Relaxed structures from a DFT study of a Ga dangling bond (backed by three N) near the interface of SiO2 on the polar faces of GaN

They can include metastable forms and reference structures, such as a clean host or a free molecule. Learned potentials proposed many of the starting structures, and made any amorphous part.

A reaction's end (Ga79H7N75O73Si33, charge +1), relaxed in HSE06:
267
Lattice="11.4786 0 0 -0.4415 11.4701 0 0.483 -0.349 25.1699" pbc="T T T"
N 2.307 8.856 0.45
N 8.461 7.213 0.515
N 4.596 11.122 0.618
N 9.384 4.192 0.712
N 3.226 5.74 0.727
N 0.122 6.488 0.73
N 5.413 8.019 0.699
N 6.249 4.888 0.757
N 10.712 9.571 0.835
N 1.892 0.467 0.861
N 10.315 1.197 0.918
N 7.198 1.934 0.911
N 1.012 3.476 0.863
N 7.722 10.359 0.86
N 4.111 2.729 0.979
Ga 4.075 9.356 1.221
Ga 8.015 5.441 1.264
Ga 1.884 7.07 1.268
Ga 10.256 7.744 1.254
Ga 7.2 8.554 1.326
Ga 1.031 10.096 1.319
Ga 6.76 0.121 1.39
Ga 3.721 0.89 1.357
Ga 8.978 2.441 1.439
Ga 2.765 4.003 1.442
Ga 11.125 4.747 1.367
Ga 4.999 6.21 1.375
Ga 0.565 1.711 1.503
Ga 5.88 3.193 1.53
Ga 9.457 10.897 1.496
N 10.251 7.782 3.249
N 4.092 9.324 3.226
N 3.679 0.897 3.343
N 11.147 4.73 3.33
N 8.06 5.503 3.259
N 4.985 6.263 3.32
N 1.899 7.053 3.258
N 7.19 8.541 3.283
N 1.022 10.075 3.285
N 6.752 0.126 3.353
N 0.583 1.685 3.429
N 8.952 2.445 3.395
N 5.867 3.197 3.448
N 2.767 3.984 3.38
N 9.419 10.851 3.423
Ga 3.216 5.777 3.947
Ga 0.119 6.53 3.897
Ga 8.507 7.267 3.932
Ga 5.414 8.057 3.916
Ga 2.349 8.823 3.925
Ga 10.742 9.546 3.942
Ga 1.911 0.381 3.959
Ga 10.287 1.175 4.019
Ga 7.192 1.905 4.005
Ga 4.083 2.685 4.001
Ga 0.999 3.481 3.997
Ga 9.373 4.247 3.958
Ga 6.317 5.004 3.973
Ga 7.636 10.32 3.965
Ga 4.545 11.084 3.956
N 1.895 0.382 5.92
N 7.176 1.917 5.947
N 0.998 3.465 5.939
N 9.37 4.248 5.916
N 6.307 5.005 5.926
N 3.228 5.765 5.904
N 0.125 6.526 5.879
N 8.505 7.28 5.901
N 5.427 8.055 5.895
N 2.351 8.832 5.894
N 10.748 9.559 5.902
N 7.636 10.325 5.927
N 4.547 11.09 5.927
N 10.285 1.165 5.972
N 4.077 2.696 5.964
Ga 3.652 0.888 6.541
Ga 0.593 1.669 6.549
Ga 8.94 2.454 6.528
Ga 5.865 3.22 6.539
Ga 2.751 3.996 6.547
Ga 11.143 4.738 6.516
Ga 1.901 7.045 6.488
Ga 10.268 7.794 6.529
Ga 9.414 10.82 6.535
Ga 6.758 0.129 6.558
Ga 8.055 5.513 6.581
Ga 4.991 6.277 6.551
Ga 7.189 8.55 6.559
Ga 4.113 9.311 6.564
Ga 1.014 10.082 6.564
N 1.921 7.053 8.425
N 6.766 0.136 8.521
N 3.644 0.892 8.504
N 0.605 1.661 8.52
N 8.924 2.452 8.462
N 5.852 3.228 8.496
N 2.72 4.008 8.522
N 11.135 4.719 8.472
N 4.999 6.275 8.524
N 10.262 7.797 8.49
N 7.199 8.556 8.532
N 1.015 10.092 8.55
N 9.435 10.808 8.492
N 8.033 5.51 8.553
N 4.127 9.31 8.55
Ga 10.264 1.166 9.003
Ga 4.072 2.707 9.016
Ga 0.154 6.524 8.992
Ga 7.17 1.943 9.117
Ga 0.947 3.449 9.13
Ga 9.366 4.219 9.117
Ga 3.225 5.805 9.117
Ga 2.331 8.801 9.131
Ga 4.552 11.125 9.111
Ga 1.907 0.391 9.216
Ga 6.27 4.984 9.225
Ga 8.511 7.284 9.19
Ga 5.467 8.028 9.192
Ga 10.746 9.543 9.196
Ga 7.675 10.339 9.155
N 10.238 1.186 10.883
N 4.007 2.738 10.929
N 0.222 6.521 10.863
N 7.126 1.955 11.071
N 9.361 4.204 11.058
N 3.239 5.783 11.07
N 2.372 8.794 11.088
N 7.742 10.368 11.107
N 4.539 11.146 11.101
N 0.902 3.428 11.247
N 6.217 4.953 11.248
N 8.507 7.271 11.173
N 5.483 8.047 11.221
N 10.791 9.488 11.245
N 1.935 0.405 11.285
Ga 2.71 4.009 11.419
Ga 4.128 9.337 11.46
Ga 11.087 4.857 11.606
Ga 6.806 0.157 11.688
Ga 3.75 1.021 11.728
Ga 0.427 1.542 11.719
Ga 8.925 2.414 11.652
Ga 5.743 3.12 11.723
Ga 10.342 7.603 11.661
Ga 9.536 10.907 11.664
Ga 8.025 5.45 11.762
Ga 1.884 7.011 11.766
Ga 7.271 8.625 11.879
Ga 1.092 10.028 11.92
Ga 4.939 6.276 11.953
O 10.623 6.047 13.056
O 10.976 0.35 13.17
O 4.829 2.098 13.198
H 1.714 6.836 13.28
O 6.644 -0.109 13.435
O 8.96 2.006 13.413
H 2.871 3.777 13.366
H 2.719 4.53 13.358
O 8.185 5.296 13.549
O 7.354 8.968 13.666
O 1.47 9.741 13.658
O 4.724 6.312 13.772
Si 9.83 0.939 14.24
Si 9.597 5.578 14.246
Si 7.058 10.392 14.388
O 8.504 11.126 14.703
Si 4.937 2.433 14.816
O 6.042 3.629 14.89
O 3.147 8.057 14.909
O 10.147 4.254 14.964
Si 2.371 9.476 14.953
O 3.537 10.615 14.967
Si 3.903 6.652 15.128
O 3.465 2.943 15.273
O 2.769 5.469 15.313
O 9.602 6.824 15.274
O 10.579 1.683 15.458
O 5.366 1.201 15.739
O 0.966 3.496 15.71
O 6.1 10.279 15.7
Si 10.871 3.202 15.948
Si 2.466 4.019 15.975
O 7.358 5.827 16.029
Si 4.716 11.075 15.986
Si 6.77 4.303 16.18
O 1.514 9.546 16.302
Si 8.505 6.931 16.446
O 4.758 6.741 16.533
O 7.896 3.284 16.709
O 8.174 8.505 16.669
O 10.488 9.844 16.856
O 5.616 4.425 17.312
O 10.331 3.338 17.479
O 2.647 4.101 17.54
Si 0.478 9.571 17.515
Si 9.012 9.632 17.498
O 4.226 10.798 17.494
O 8.108 10.959 17.683
Si 5.262 5.915 17.866
O 9.105 6.442 17.862
Si 8.802 3.188 18.06
O 0.522 8.146 18.304
O 0.892 10.778 18.528
O 6.596 6.419 18.678
O 8.556 1.803 18.827
O 4.063 5.806 18.933
Si 4.873 -0.195 19.031
Si 8.004 0.297 18.995
Si 2.749 4.854 18.953
O 9.371 9.184 19.015
O 6.417 0.246 19.145
O 8.339 4.348 19.097
Si 8.127 5.957 19.064
O 1.455 5.784 19.209
O 3.995 1.145 19.289
Si 0.984 7.284 19.599
O 2.899 3.636 19.975
O 4.018 10.03 20.006
Si 1.188 -0.158 20.06
O 2.265 8.024 20.241
O 1.648 1.377 20.282
Si 3.125 2.077 20.3
O 8.146 11.067 20.339
Si 9.428 10.093 20.363
O 8.595 6.614 20.451
O 10.689 11.089 20.483
O 11.224 7.122 20.649
Si 2.864 9.355 20.94
O 1.671 10.437 21.045
Si 9.762 7.355 21.296
O 9.475 8.939 21.476
O 3.955 2.176 21.677
O 5.36 0.044 22.35
O 3.243 8.918 22.463
Si 4.834 1.476 22.816
O 9.647 6.751 22.818
O 5.728 8.96 23.425
O 4.936 4.495 23.507
O 1.136 7.644 23.529
O 6.037 2.249 23.585
O 9.793 2.236 23.631
O 11.063 4.602 23.555
O 2.34 5.039 23.575
O 8.37 4.419 23.654
O 6.974 6.566 23.666
O 7.794 -0.247 23.831
O 1.128 1.179 23.753
O 4.273 6.92 23.822
O 8.319 8.636 23.843
Si 2.305 8.694 23.786
Ga 5.61 10.7 23.787
Ga 0.777 5.895 23.935
Si 8.528 7.051 23.944
O 1.668 10.197 23.887
O 9.914 10.651 23.85
O 3.706 1.033 23.964
Ga 6.609 4.008 23.969
Ga 10.86 0.893 24.108
Si 9.799 3.773 24.056
Si 3.786 5.388 24.098
Si 5.738 7.56 24.099
Si 2.322 0.275 24.271
Si 8.449 10.167 24.26
H 1.506 3.072 25.011
H 11.139 9.346 24.99
H 7.651 1.55 25.056
H 4.675 2.398 25.134
